Relaxed structures from a DFT study of gaseous RuMeCl; name: chloro(methyl)ruthenium

They can include metastable forms and fragments. An ion may have rearranged or come apart. Learned potentials proposed many of the starting structures.

The neutral form of RuMeCl (1 C, 1 Cl, 3 H and 1 Ru atoms, quintet), relaxed in ωB97X-D3(BJ):
6
pbc="F F F"
Ru 0.208 -0.466 1.109
C -0.214 0.491 -0.683
H -1.279 0.741 -0.754
H 0.043 -0.161 -1.525
H 0.362 1.418 -0.776
Cl 0.88 -2.023 2.629

The cation of RuMeCl (1 C, 1 Cl, 3 H and 1 Ru atoms, charge +1, quartet), relaxed in ωB97X-D3(BJ):
6
pbc="F F F"
Ru 1.079 0.169 0.946
C -0.268 0.308 -0.513
H -1.282 0.416 -0.129
H -0.172 -0.496 -1.241
H 0.113 1.268 -0.919
Cl 0.53 -1.666 1.856

The anion of RuMeCl (1 C, 1 Cl, 3 H and 1 Ru atoms, charge -1, quartet), relaxed in ωB97X-D3(BJ):
6
pbc="F F F"
Ru 0.207 -0.641 1.03
C -0.151 0.498 -0.741
H -1.19 0.851 -0.781
H 0.034 -0.096 -1.645
H 0.501 1.381 -0.783
Cl 0.6 -1.992 2.919
